Relaxed structures: amorphous Ta50Bi34Ti16 oxide

A learned potential made each cell by melting and quenching, and DFT then relaxed it at 0 K.

A cell of the glass, with its volume free (Bi11O69Ta17Ti5), relaxed in r2SCAN+rVV10:
102
Lattice="11.2851 0 0 0 11.2851 0 0 0 11.2851" pbc="T T T"
Bi 4.043 8.338 0.086
O 7.655 2.202 0.198
O 10.034 3.598 0.268
O 8.272 7.82 0.366
Ta 2.725 2.91 0.548
O 7.788 5.031 0.496
Ti 11.028 1.878 0.783
Bi 10.187 6.586 0.84
O 3.968 10.496 0.943
Ta 6.741 6.586 0.995
O 0.879 7.369 1.05
Ta 7.644 9.57 1.202
O 6.004 8.482 1.302
Ta 8.52 3.449 1.382
Ta 2.013 10.768 1.409
O 6.541 11.07 1.481
O 0.269 0.272 1.599
O 0.898 3.1 1.562
Ti 4.932 0.635 1.798
O 2.894 1.233 1.827
O 9.596 1.882 2.101
O 5.739 2.327 2.123
O 3.277 3.907 2.197
O 5.704 5.52 2.178
O 9.692 4.749 2.52
O 3.148 6.707 2.461
O 1.919 9.389 2.679
O 8.753 9.586 2.697
O 7.81 7.066 2.801
Ta 1.373 7.305 2.868
O 10.57 7.797 3.134
O 7.876 3.44 3.341
Ta 4.197 5.231 3.283
O 0.856 5.581 3.444
O 4.877 0.303 3.56
Bi 9.653 0.3 3.668
Bi 1.427 3.384 3.654
Ti 6.336 2.424 3.783
Ta 8.922 7.928 4.057
O 7.445 0.832 4.156
O 0.467 1.108 4.317
O 5.314 3.922 4.336
Ta 9.349 4.502 4.365
O 4.723 6.682 4.507
O 6.808 9.33 4.473
O 2.99 4.736 4.822
O 1.713 7.802 4.84
O 10.727 3.456 5.03
O 9.664 6.259 4.984
O 4.45 9.506 5.026
Ta 5.9 11.015 5.167
Ta 5.678 7.974 5.326
Bi 2.276 9.839 5.344
O 9.376 9.243 5.448
O 5.631 1.732 5.534
O 7.361 6.995 5.459
O 8.04 4.242 5.806
O 9.819 0.621 6.008
O 2.144 2.475 6.072
Bi 1.222 6.019 6.078
Ta 0.465 1.546 6.196
Bi 4.149 3.389 6.298
O 7.359 10.86 6.494
Ti 9.14 10.427 6.885
O 4.878 11.004 6.929
O 1.115 11.264 6.917
Ta 7.838 5.821 7
Bi 7.651 1.953 7.082
O 0.154 7.475 7.198
O 5.319 7.873 7.15
O 3.015 6.324 7.334
O 2.629 9.086 7.307
O 10.967 2.308 7.763
O 9.549 5.448 7.808
O 6.52 5 7.94
O 8.195 7.544 7.876
Ti 3.713 7.999 8.087
O 5.657 1.99 8.211
O 10.049 9.517 8.286
O 8.639 0.402 8.389
O 1.036 4.819 8.356
Ta 10.045 7.613 8.376
O 3.972 4.138 8.685
Ta 4.871 11.266 8.775
O 3.186 0.596 9.113
O 8.185 2.819 9.068
Bi 10.301 3.802 9.126
Ta 2.613 5.33 9.15
Bi 1.056 0.157 9.373
O 4.54 9.379 9.391
Bi 5.888 3.566 9.724
O 2.979 7.167 9.671
O 6.381 0.239 9.941
O 10.55 6.917 10.012
Ta 8.268 0.844 10.192
O 10.178 1.236 10.485
O 1.403 1.821 10.822
O 2.404 4.561 10.892
O 5.497 6.609 10.896
O 1.67 10.081 10.987
O 4.338 2.408 11.079
O 8.604 10.493 11.143

A cell of the glass, with its volume free (Bi12O68Ta16Ti5), relaxed in r2SCAN+rVV10:
101
Lattice="11.4105 0 0 0 11.4105 0 0 0 11.4105" pbc="T T T"
O 10.79 2.783 0.24
Bi 6.18 4.09 0.264
Ta 10.04 4.544 0.34
Bi 11.053 7.806 0.306
O 8.225 4.578 0.396
O 6.538 1.98 0.452
Bi 2.835 1.683 0.654
Ta 11.019 10.989 1.001
O 3.597 5.95 1.104
O 3.817 8.82 1.224
O 9.535 9.701 1.249
Ta 5.331 9.931 1.484
O 1.1 0.665 1.575
O 10.19 6.248 1.575
O 4.417 0.262 1.681
Ti 2.662 7.54 1.813
O 4.403 2.827 1.852
O 1.819 3.164 1.92
O 9.667 0.884 2.045
O 6.951 11.392 2.048
O 0.977 8.366 2.064
O 10.41 4.047 2.278
Ta 5.86 1.578 2.441
O 1.306 5.806 2.704
Bi 11.407 2.197 2.882
O 6.85 3.173 2.884
O 6.125 8.935 2.858
Bi 3.21 4.491 2.955
Bi 8.825 10.612 3.127
O 5.714 5.657 3.152
O 11.073 10.522 3.16
Ta 11.014 5.693 3.32
O 3.28 7.395 3.488
O 10.632 7.357 4.092
O 5.527 1.145 4.194
Ta 6.843 4.636 4.217
Bi 0.668 8.975 4.178
O 8.752 4.255 4.435
Bi 5.224 7.672 4.392
O 2.545 3.281 4.772
O 11.204 4.359 4.774
O 4.232 9.509 5.078
O 7.285 6.291 5.262
O 2.106 11.238 5.466
O 5.824 3.885 5.557
O 1.683 5.743 5.602
O 0.071 2.15 5.666
O 8.963 1.752 5.845
Bi 4.401 1.965 5.893
Ta 9.62 3.549 5.973
Ta 1.32 3.841 6.1
O 11.015 10.538 6.111
O 8.947 8.396 6.331
Ta 3.179 9.965 6.48
Ta 0.748 0.604 6.717
O 9.371 5.532 6.714
O 4.089 6.777 6.72
O 1.958 8.459 6.667
Ta 7.925 6.947 6.961
O 4.349 0.067 7.1
O 2.055 2.179 7.146
Ti 2.168 6.617 7.103
O 6.297 1.839 7.184
O 8.196 10.964 7.328
Ti 8.037 1.344 7.428
O 8.175 3.499 7.354
O 11.028 3.935 7.381
O 6.467 8.156 7.558
O 4.376 3.502 7.75
O 2.107 4.626 7.741
Bi 9.808 9.745 7.677
Ta 6.238 3.812 7.837
O 6.38 5.728 7.766
O 0.353 6.646 8.024
O 1.878 10.938 8.008
O 10.961 0.936 8.171
Ti 5.028 7.241 8.198
O 4.054 9.316 8.261
Ta 10.361 5.558 8.512
O 8.936 6.835 8.714
Ti 2.651 3.08 8.795
O 2.928 6.985 8.919
Ta 4.415 11.327 9.039
O 8.68 1.588 9.217
O 6.162 0.189 9.445
O 3.692 1.618 9.428
Bi 2.011 9.239 9.54
O 1.063 2.538 9.612
O 6.432 3.624 9.637
O 9.86 3.918 9.671
Ta 10.578 2.076 9.767
O 5.08 6.513 10.064
O 3.127 4.249 10.299
O 10.913 5.843 10.533
O 3.422 10.544 10.483
Ta 3.324 6.068 10.597
O 10.363 0.478 10.854
Bi 7.635 0.314 10.993
O 0.618 9.927 11.248
O 1.86 7.287 11.273
O 6.336 9.816 11.397

A cell of the glass, with its volume free (Bi10O67Ta16Ti6), relaxed in r2SCAN+rVV10:
99
Lattice="11.0562 0 0 0 11.0562 0 0 0 11.0562" pbc="T T T"
O 3.986 5.297 0.02
O 5.157 3.16 0.084
O 3.693 1.208 0.221
Ti 5.746 1.381 0.203
O 0.595 5.459 0.393
O 1.347 2.857 0.481
Ti 3.223 3.031 0.512
O 10.191 10.099 0.494
Ta 5.858 4.937 0.572
Ta 1.357 7.139 0.746
O 1.651 9.131 1.054
O 7.368 1.796 1.16
O 9.895 2.338 1.287
Ta 10.908 3.976 1.408
O 7.098 8.723 1.373
O 4.228 9.121 1.468
O 10.831 7.662 1.717
O 9.462 5.031 1.868
O 6.053 6.094 2.042
O 2.485 6.514 2.04
Ta 5.851 10.029 1.955
Ta 0.024 9.76 2.134
O 5.323 0.983 2.179
O 3.304 3.691 2.203
O 6.31 3.742 2.317
Bi 8.781 7.005 2.387
O 0.643 0.345 2.642
O 7.513 10.99 2.696
O 0.85 3.974 2.994
Ta 6.804 1.921 3.197
O 9.539 9.365 3.232
Bi 3.459 8.145 3.423
Bi 2.039 1.889 3.607
Ti 2.532 5.006 3.621
O 5.264 9.649 3.749
O 8.614 2.305 3.766
Ta 5.983 4.984 3.858
O 4.252 5.84 3.911
O 1.133 8.98 3.927
O 7.712 5.63 4.088
O 10.072 6.782 4.297
Ti 8.298 10.318 4.269
O 5.838 3.172 4.546
O 1.796 6.483 4.554
O 6.776 0.765 4.811
O 2.662 3.725 4.849
Ta 0.432 7.691 5.175
O 9.437 0.13 5.301
O 3.57 1.022 5.264
O 0.523 1.685 5.254
Ta 9.664 2.108 5.355
O 10.018 3.938 5.425
O 7.461 9.153 5.415
O 3.902 8.534 5.68
Bi 5.384 10.6 5.808
Bi 9.05 5.7 5.928
O 5.977 5.585 6.003
O 9.917 8.501 6.35
Bi 3.915 2.768 6.546
O 0.129 6.186 6.572
Bi 1.508 11.049 6.559
O 1.389 8.306 6.884
O 8.63 2.13 6.961
Ti 8.379 9.014 7.116
O 5.617 1.58 7.303
Ta 3.374 8.222 7.389
O 7.279 10.617 7.534
O 2.273 1.688 7.619
O 2.675 6.407 7.696
O 7.496 7.526 7.721
Ta 6.118 6.024 7.773
O 10.938 0.006 7.917
Ti 7.258 1.303 7.912
O 4.977 7.588 8.226
O 3.173 9.91 8.17
O 4.677 4.881 8.35
O 7.653 4.897 8.254
Ta 0.645 6.8 8.299
O 9.944 6.241 8.796
O 1.176 5.011 8.916
O 8.873 9.415 9.073
Bi 0.93 2.312 9.305
Ta 3.074 5.283 9.347
O 0.337 8.507 9.369
O 2.917 3.373 9.629
Ta 10.544 10.234 9.619
O 7.034 1.723 9.755
O 9.592 1.052 9.869
Ta 8.585 5.427 9.867
O 1.218 0.233 10.148
O 6.456 6.127 10.118
O 2.288 7.067 10.057
O 9.787 3.876 10.217
Bi 7.151 8.469 10.267
Bi 3.049 10.234 10.649
Ta 8.69 2.338 10.889
O 7.57 4.13 11.039
O 8.655 6.999 10.958
O 5.815 10.613 11.021
